Relaxed structures: Fm-3m PaN(111) on I4/mmm Pt2Si(101)

4 cells of PaN(111) on 3 of Pt2Si(101), with [1-10] along [1-3-1]; the film is strained by +2.3% and −2.3% in the plane and −0.1% along its normal. The learned potential PET-MAD placed the film on the substrate, for up to three pairs of terminations. DFT then relaxed up to 6 Å on each side of the interface, with the rest of the substrate held and the rest of the film rigid, and the same atoms of each slab alone.

The interface (20 N, 20 Pa, 24 Pt and 12 Si atoms), relaxed in r2SCAN+rVV10:
76
Lattice="5.9068 3.5694 0 -5.9068 3.5694 0 0 0 40.32" pbc="T T F"
Pt -1.972 1.586 7.296
Pt 1.966 1.586 7.296
Pt -0.003 5.156 7.296
Si -0.002 0.376 7.775
Si -1.97 3.946 7.775
Si 1.967 3.946 7.775
Pt -3.939 2.788 8.736
Pt -0.002 2.788 8.736
Pt 3.936 2.788 8.736
Pt -0.001 0.417 10.312
Pt -1.97 3.987 10.312
Pt 1.968 3.987 10.312
Si -3.939 2.768 11.144
Si -0.001 2.768 11.144
Si 3.937 2.768 11.144
Pt -1.969 1.553 11.949
Pt 1.969 1.553 11.949
Pt 0 5.122 11.949
Pt -3.938 2.639 13.591
Pt 0 2.639 13.591
Pt 3.938 2.639 13.591
Si -1.99 1.426 14.399
Si 1.991 1.424 14.399
Si -0.001 4.969 14.408
Pt 0 0.21 15.173
Pt 1.963 3.765 15.25
Pt -1.965 3.764 15.25
Pt -2.012 1.425 16.823
Pt 2.021 1.419 16.825
Pt -0.01 4.879 16.853
Si 0.003 0.2 17.516
Si -1.961 3.771 17.915
Si 1.958 3.776 17.884
Pt -4.035 2.623 18.39
Pt 4.026 2.648 18.397
Pt 0.013 2.409 18.462
Pa -0.033 0.245 20.624
Pa -2.83 1.945 20.682
Pa 2.785 1.894 20.656
Pa -0.061 3.981 20.662
N 0.911 2.071 22.03
N 3.896 3.717 22.021
N 1.012 5.608 22.02
N -1.996 3.801 22.075
Pa -1.032 2.014 23.478
Pa -3.991 3.793 23.481
Pa 1.92 3.8 23.487
Pa -1.036 5.589 23.482
N -0.068 0.229 24.899
N -3.022 2.02 24.895
N 2.889 2.015 24.892
N -0.07 3.792 24.891
Pa 0.896 2.014 26.324
Pa -2.057 3.799 26.324
Pa 3.85 3.799 26.324
Pa 0.896 5.584 26.324
N -1.071 2.014 27.747
N -4.024 3.799 27.747
N 1.883 3.799 27.747
N -1.071 5.583 27.747
Pa -0.106 0.226 29.195
Pa -3.059 2.011 29.195
Pa 2.848 2.011 29.195
Pa -0.106 3.795 29.195
N 0.859 2.012 30.525
N -2.094 3.797 30.525
N 3.813 3.797 30.525
N 0.859 5.582 30.525
Pa -1.091 2.006 32.173
Pa -4.045 3.79 32.173
Pa 1.862 3.79 32.173
Pa -1.091 5.575 32.173
N -0.127 0.224 33.046
N -3.08 2.008 33.046
N 2.827 2.008 33.046
N -0.127 3.793 33.046

The strained slab of Fm-3m PaN(111) alone (20 N and 20 Pa atoms), relaxed in r2SCAN+rVV10:
40
Lattice="5.9068 3.5694 0 -5.9068 3.5694 0 0 0 25.6" pbc="T T F"
Pa -0.089 0.22 6.598
Pa -3.043 2.005 6.598
Pa 2.864 2.005 6.598
Pa -0.089 3.79 6.598
N 0.911 2.005 7.933
N -2.043 3.789 7.933
N 3.864 3.789 7.933
N 0.911 5.574 7.933
Pa -1.075 2.004 9.389
Pa -4.028 3.789 9.389
Pa 1.879 3.789 9.389
Pa -1.075 5.574 9.389
N -0.109 0.219 10.803
N -3.062 2.004 10.803
N 2.844 2.004 10.803
N -0.109 3.789 10.803
Pa 0.855 2.003 12.239
Pa -2.098 3.788 12.239
Pa 3.808 3.788 12.239
Pa 0.855 5.572 12.239
N -1.112 2.003 13.662
N -4.066 3.787 13.662
N 1.841 3.787 13.662
N -1.112 5.572 13.662
Pa -0.147 0.215 15.11
Pa -3.101 1.999 15.11
Pa 2.806 1.999 15.11
Pa -0.147 3.784 15.11
N 0.818 2.001 16.44
N -2.135 3.786 16.44
N 3.771 3.786 16.44
N 0.818 5.57 16.44
Pa -1.133 1.994 18.089
Pa -4.086 3.779 18.089
Pa 1.821 3.779 18.089
Pa -1.133 5.564 18.089
N -0.168 0.212 18.961
N -3.122 1.997 18.961
N 2.785 1.997 18.961
N -0.168 3.782 18.961
